Relaxed structures: Si0.40625Ge0.59375/Si0.5625Ge0.4375 on Si0.5Ge0.5(001)

Each layer is strained to the substrate's lattice, and an alloy is one quasirandom cell.

A superlattice of the two layers (48 Ge and 48 Si atoms), relaxed in r2SCAN:
96
Lattice="7.8362 0 0 0 7.8362 0 0 0 33.2117" pbc="T T T"
Si 3.927 3.897 0.64
Ge 7.827 3.923 0.632
Si 3.898 0.022 0.678
Si 0.02 7.832 0.668
Si 1.958 0.001 2.015
Ge 5.878 0.018 2.047
Ge 1.986 3.918 2.028
Ge 5.849 3.899 2.061
Ge 1.959 1.926 3.428
Si 5.876 1.955 3.45
Ge 1.99 5.911 3.438
Ge 5.848 5.88 3.486
Ge 3.942 1.946 4.842
Ge 7.811 1.95 4.849
Ge 0.016 5.885 4.87
Si 3.903 5.888 4.866
Ge 3.89 3.94 6.248
Ge 7.833 0.003 6.319
Ge 0.029 3.913 6.289
Ge 3.92 7.812 6.278
Si 1.976 0.025 7.673
Si 1.974 3.892 7.677
Ge 5.864 3.949 7.684
Si 5.859 7.808 7.679
Si 1.995 1.955 9.028
Ge 1.99 5.88 9.033
Ge 5.843 1.926 9.057
Si 5.846 5.911 9.063
Ge 0.037 1.926 10.419
Si 3.886 1.954 10.439
Si 3.938 5.884 10.445
Ge 7.813 5.911 10.426
Si 0.026 0.001 11.836
Si 3.893 0.004 11.785
Si 3.921 3.915 11.766
Ge 7.831 3.918 11.818
Ge 5.864 0.028 13.176
Ge 2 3.93 13.19
Ge 5.834 3.889 13.211
Si 1.974 7.826 13.157
Ge 1.973 1.918 14.565
Si 5.861 1.946 14.601
Ge 1.999 5.92 14.602
Ge 5.839 5.889 14.613
Ge 3.936 1.922 16.009
Ge 7.817 1.925 15.976
Ge 0.001 5.908 16.004
Si 3.918 5.914 16.026
Si 7.829 0.006 17.408
Ge 0.022 3.909 17.394
Ge 3.896 3.943 17.39
Si 3.925 7.813 17.413
Si 1.956 7.818 18.726
Si 5.88 0.001 18.755
Si 1.958 3.935 18.786
Ge 5.878 3.916 18.818
Ge 1.962 1.941 20.128
Si 1.932 5.894 20.101
Si 5.903 5.923 20.131
Si 5.875 1.911 20.157
Si 3.935 1.92 21.504
Si 7.82 1.922 21.498
Si 0.003 5.915 21.472
Ge 3.914 5.915 21.477
Ge 7.828 3.925 22.828
Si 3.898 0.021 22.885
Ge 3.927 3.894 22.86
Si 0.021 7.83 22.855
Ge 5.886 0.003 24.245
Si 1.952 7.819 24.217
Ge 1.95 3.937 24.272
Ge 5.887 3.914 24.303
Ge 1.928 1.913 25.641
Si 1.958 5.922 25.612
Si 5.878 5.894 25.64
Si 5.906 1.941 25.669
Ge 3.937 1.922 27.038
Si 7.818 1.92 27.038
Ge 0.003 5.918 27.006
Ge 3.915 5.918 27.006
Si 7.829 0.02 28.426
Ge 0.021 3.897 28.394
Ge 3.895 3.928 28.424
Si 3.924 7.829 28.448
Si 5.882 0.002 29.783
Si 1.949 3.936 29.803
Ge 5.886 3.915 29.835
Si 1.953 7.819 29.755
Si 1.93 5.89 31.125
Ge 1.959 1.946 31.15
Si 5.877 1.916 31.179
Si 5.906 5.919 31.154
Si 3.935 1.944 32.527
Si 7.819 1.92 32.518
Si 0.003 5.916 32.495
Ge 3.915 5.893 32.503
